Relaxed structures: P-3m1 ZrS2(0001) on F-43m SiC(110)

7 cells of ZrS2(0001) on 6 of SiC(110), with [1-100] along [1-10]; the film is strained by +1.4% and −3.4% in the plane and +1.0% along its normal. The learned potential PET-MAD placed the film on the substrate, for up to three pairs of terminations. DFT then relaxed up to 6 Å on each side of the interface, with the rest of the substrate held and the rest of the film rigid, and the same atoms of each slab alone.

The interface (72 C, 56 S, 72 Si and 28 Zr atoms), relaxed in r2SCAN+rVV10:
228
Lattice="-6.1523 0 0 -3.0762 -13.051 0 0 0 53.76" pbc="T T F"
C -6.155 -11.922 7.311
C -3.079 -11.922 7.311
C -6.155 -7.571 7.311
C -3.079 -7.571 7.311
C -6.155 -3.221 7.311
C -3.079 -3.221 7.311
Si -7.694 -11.099 7.549
Si -4.618 -11.099 7.549
Si -7.694 -6.748 7.549
Si -4.618 -6.748 7.549
Si -4.618 -2.398 7.549
Si -1.542 -2.398 7.549
Si -6.154 -13.048 8.78
Si -3.077 -13.048 8.78
C -7.692 -9.76 8.818
C -4.616 -9.76 8.818
Si -6.153 -8.698 8.78
Si -3.077 -8.698 8.78
C -4.616 -5.41 8.818
C -1.54 -5.41 8.818
Si -6.154 -4.348 8.78
Si -3.077 -4.348 8.78
C -4.616 -1.059 8.818
C -1.54 -1.059 8.818
C -6.154 -11.967 10.362
C -3.078 -11.967 10.362
Si -7.692 -10.878 10.389
Si -4.616 -10.878 10.389
C -6.154 -7.616 10.362
C -3.078 -7.616 10.362
Si -4.616 -6.528 10.389
Si -1.539 -6.528 10.389
C -6.154 -3.266 10.362
C -3.078 -3.266 10.362
Si -4.616 -2.177 10.389
Si -1.539 -2.177 10.389
Si -6.153 -13.049 11.903
Si -3.077 -13.049 11.903
C -7.692 -9.784 11.907
C -4.616 -9.784 11.907
Si -6.153 -8.698 11.903
Si -3.077 -8.698 11.903
C -4.616 -5.434 11.907
C -1.54 -5.434 11.907
Si -6.153 -4.348 11.903
Si -3.077 -4.348 11.903
C -4.616 -1.084 11.907
C -1.54 -1.084 11.907
C -6.152 -11.963 13.442
C -3.076 -11.963 13.442
Si -7.69 -10.876 13.442
Si -4.614 -10.876 13.442
C -6.152 -7.613 13.442
C -3.076 -7.613 13.442
Si -4.614 -6.526 13.442
Si -1.538 -6.526 13.442
C -6.152 -3.263 13.442
C -3.076 -3.263 13.442
Si -4.614 -2.175 13.442
Si -1.538 -2.175 13.442
C -7.69 -9.788 14.98
C -4.614 -9.788 14.98
Si -6.152 -8.701 14.98
Si -3.076 -8.701 14.98
C -4.614 -5.438 14.98
C -1.538 -5.438 14.98
Si -6.152 -4.35 14.98
Si -3.076 -4.35 14.98
C -4.614 -1.088 14.98
C -1.538 -1.088 14.98
Si -3.076 0 14.98
Si 0 0 14.98
C -6.152 -11.963 16.518
C -3.076 -11.963 16.518
Si -7.69 -10.876 16.518
Si -4.614 -10.876 16.518
C -6.152 -7.613 16.518
C -3.076 -7.613 16.518
Si -4.614 -6.526 16.518
Si -1.538 -6.526 16.518
C -6.152 -3.263 16.518
C -3.076 -3.263 16.518
Si -4.614 -2.175 16.518
Si -1.538 -2.175 16.518
C -7.69 -9.788 18.056
C -4.614 -9.788 18.056
Si -6.152 -8.701 18.056
Si -3.076 -8.701 18.056
C -4.614 -5.438 18.056
C -1.538 -5.438 18.056
Si -6.152 -4.35 18.056
Si -3.076 -4.35 18.056
C -4.614 -1.088 18.056
C -1.538 -1.088 18.056
Si -3.076 0 18.056
Si 0 0 18.056
C -6.153 -11.945 19.576
C -3.077 -11.944 19.587
Si -7.692 -10.854 19.595
Si -4.615 -10.856 19.606
C -6.149 -7.619 19.616
C -3.079 -7.616 19.619
Si -7.69 -6.536 19.611
Si -4.615 -6.531 19.611
C -6.154 -3.274 19.595
C -3.077 -3.269 19.58
Si -4.617 -2.185 19.572
Si -1.537 -2.18 19.585
Si -6.145 -13.041 21.082
Si -3.076 -13.034 21.105
C -7.694 -9.782 21.131
Si -6.162 -4.376 21.127
Si -3.066 -4.377 21.096
C -4.617 -1.067 21.083
C -1.532 -1.072 21.103
C -4.612 -9.788 21.173
Si -6.163 -8.69 21.181
Si -3.08 -8.696 21.18
C -4.615 -5.451 21.173
C -1.545 -5.466 21.166
Si -4.594 -2.197 22.55
C -6.149 -11.957 22.605
C -6.148 -3.23 22.631
C -3.054 -3.213 22.555
C -3.034 -11.989 22.676
Si -7.679 -10.869 22.688
Si -4.615 -10.892 22.734
Si -1.517 -2.137 22.651
C -6.184 -7.59 22.772
C -3.114 -7.618 22.794
Si -4.64 -6.539 22.759
Si -1.591 -6.518 22.789
Si -2.976 -0.044 24.014
Si -6.26 -4.35 24.107
Si -3.11 -4.244 24.054
C -4.457 -1.177 24.128
Si -6.074 -0.14 24.101
C -7.711 -9.843 24.16
Si -6.223 -8.865 24.191
Si -3.102 -8.945 24.184
C -4.656 -5.266 24.201
C -1.474 -1.049 24.174
C -4.686 -9.854 24.276
C -1.64 -5.318 24.253
S -3.787 -2.337 25.431
S -6.154 -12.196 25.978
S -4.135 -5.463 26.038
S -6.609 -3.364 26.003
S -2.977 -12.329 26.072
S -6.466 -7.61 26.142
S -3.227 -8.588 26.386
Zr -1.662 -1.202 26.735
Zr -1.825 -5.4 26.897
Zr -4.55 -10.644 27.13
Zr -4.73 -3.591 27.696
Zr -4.693 -7.002 27.888
Zr -7.633 -12.682 28.056
Zr -7.602 -8.671 28.163
S -2.414 -3.204 28.303
S -5.303 -12.63 28.785
S -5.803 -1.566 28.76
S -2.563 -10.747 28.994
S -5.949 -5.213 29.017
S -5.352 -9.172 29.052
S -2.497 -6.763 29.12
S -3.474 -12.625 31.977
S -6.55 -10.761 31.977
S -3.474 -8.896 31.977
S -6.55 -7.032 31.977
S -3.474 -5.167 31.977
S -6.55 -3.303 31.977
S -3.474 -1.438 31.977
Zr -7.553 -12.624 33.436
Zr -4.477 -10.76 33.436
Zr -7.553 -8.895 33.436
Zr -4.477 -7.031 33.436
Zr -1.401 -5.166 33.436
Zr -4.477 -3.302 33.436
Zr -1.401 -1.438 33.436
S -5.483 -12.625 34.895
S -8.559 -10.761 34.895
S -5.483 -8.896 34.895
S -2.407 -7.032 34.895
S -5.483 -5.167 34.895
S -2.407 -3.303 34.895
S -5.483 -1.438 34.895
S -3.474 -12.625 37.893
S -6.55 -10.761 37.893
S -3.474 -8.896 37.893
S -6.55 -7.032 37.893
S -3.474 -5.167 37.893
S -6.55 -3.303 37.893
S -3.474 -1.438 37.893
Zr -7.553 -12.624 39.352
Zr -4.477 -10.76 39.352
Zr -7.553 -8.895 39.352
Zr -4.477 -7.031 39.352
Zr -1.401 -5.166 39.352
Zr -4.477 -3.302 39.352
Zr -1.401 -1.438 39.352
S -5.483 -12.625 40.811
S -8.559 -10.761 40.811
S -5.483 -8.896 40.811
S -2.407 -7.032 40.811
S -5.483 -5.167 40.811
S -2.407 -3.303 40.811
S -5.483 -1.438 40.811
S -3.392 -12.615 43.726
S -6.468 -10.751 43.726
S -3.392 -8.886 43.726
S -6.468 -7.022 43.726
S -3.392 -5.157 43.726
S -6.468 -3.293 43.726
S -3.392 -1.429 43.726
Zr -7.474 -12.623 45.176
Zr -4.398 -10.758 45.176
Zr -7.474 -8.894 45.176
Zr -4.398 -7.029 45.176
Zr -1.322 -5.165 45.176
Zr -4.398 -3.3 45.176
Zr -1.322 -1.436 45.176
S -5.399 -12.618 46.633
S -8.475 -10.754 46.633
S -5.399 -8.89 46.633
S -2.323 -7.025 46.633
S -5.399 -5.161 46.633
S -2.323 -3.296 46.633
S -5.399 -1.432 46.633

The strained slab of P-3m1 ZrS2(0001) alone (56 S and 28 Zr atoms), relaxed in r2SCAN+rVV10:
84
Lattice="-6.1523 0 0 -3.0762 -13.051 0 0 0 33.6" pbc="T T F"
S -3.633 -12.579 6.556
S -6.71 -10.718 6.556
S -3.636 -8.852 6.553
S -6.712 -6.984 6.554
S -3.634 -5.12 6.555
S -6.711 -3.258 6.556
S -3.635 -1.394 6.556
Zr -7.707 -12.586 8.017
Zr -4.63 -10.721 8.015
Zr -7.705 -8.857 8.009
Zr -4.631 -6.991 8.007
Zr -1.556 -5.127 8.018
Zr -4.633 -3.263 8.017
Zr -1.556 -1.398 8.012
S -5.637 -12.579 9.47
S -2.56 -10.713 9.467
S -5.638 -8.848 9.465
S -2.563 -6.988 9.466
S -5.636 -5.123 9.469
S -2.561 -3.256 9.47
S -5.638 -1.392 9.47
S -3.538 -12.579 12.391
S -6.614 -10.715 12.391
S -3.538 -8.851 12.391
S -6.614 -6.986 12.391
S -3.538 -5.122 12.391
S -6.614 -3.257 12.391
S -3.538 -1.393 12.391
Zr -7.617 -12.579 13.85
Zr -4.541 -10.714 13.85
Zr -7.617 -8.85 13.85
Zr -4.541 -6.985 13.85
Zr -1.465 -5.121 13.85
Zr -4.541 -3.256 13.85
Zr -1.465 -1.392 13.85
S -5.547 -12.579 15.308
S -8.623 -10.715 15.308
S -5.547 -8.851 15.308
S -2.471 -6.986 15.308
S -5.547 -5.122 15.308
S -2.471 -3.257 15.308
S -5.547 -1.393 15.308
S -3.538 -12.579 18.307
S -6.614 -10.715 18.307
S -3.538 -8.851 18.307
S -6.614 -6.986 18.307
S -3.538 -5.122 18.307
S -6.614 -3.257 18.307
S -3.538 -1.393 18.307
Zr -7.617 -12.579 19.766
Zr -4.541 -10.714 19.766
Zr -7.617 -8.85 19.766
Zr -4.541 -6.985 19.766
Zr -1.465 -5.121 19.766
Zr -4.541 -3.256 19.766
Zr -1.465 -1.392 19.766
S -5.547 -12.579 21.225
S -8.623 -10.715 21.225
S -5.547 -8.851 21.225
S -2.471 -6.986 21.225
S -5.547 -5.122 21.225
S -2.471 -3.257 21.225
S -5.547 -1.393 21.225
S -3.456 -12.57 24.14
S -6.532 -10.705 24.14
S -3.456 -8.841 24.14
S -6.532 -6.976 24.14
S -3.456 -5.112 24.14
S -6.532 -3.248 24.14
S -3.456 -1.383 24.14
Zr -7.538 -12.577 25.59
Zr -4.462 -10.713 25.59
Zr -7.538 -8.848 25.59
Zr -4.462 -6.984 25.59
Zr -1.385 -5.119 25.59
Zr -4.462 -3.255 25.59
Zr -1.385 -1.391 25.59
S -5.463 -12.573 27.047
S -8.539 -10.708 27.047
S -5.463 -8.844 27.047
S -2.386 -6.98 27.047
S -5.463 -5.115 27.047
S -2.387 -3.251 27.047
S -5.463 -1.386 27.047
